Relaxed point defects in Gd2C3N6 (C2/m)

Each is one defect in a periodic cell, named by the atoms that it adds and removes. Nearby atoms may have rearranged, and its site needn't be the most stable one. Unless it was free, the lattice is the bulk crystal's, which may come from another functional.

One interstitial H atom (C6Gd4HN12), relaxed in r2SCAN with the lattice free:
23
Lattice="0.6282 3.7975 -5.2906 -0.6278 3.7915 5.2851 7.2983 -1.8973 -0.0872" pbc="T T T"
N 0.634 3.78 -4.06
N 3.177 1.915 -3.639
Gd 5.694 1.876 -3.072
Gd 2.253 3.774 -2.268
N 4.836 3.823 -1.805
H 7.376 -0.575 -1.513
N 7.326 1.762 -1.314
N 2.49 1.853 -0.804
N 2.332 5.724 -0.796
C 4.843 -0.056 -0.591
C 4.888 3.82 -0.567
C 0.019 0.131 0.046
C 0.007 3.716 -0.001
C 2.493 1.846 0.408
C 2.423 5.717 0.415
N 4.899 -0.059 0.619
N 4.883 3.81 0.645
N -0.013 3.762 1.226
N 2.549 1.841 1.646
Gd 5.057 1.869 2.099
Gd 1.671 3.769 2.9
N 4.137 3.739 3.456
N 6.7 2.189 3.981
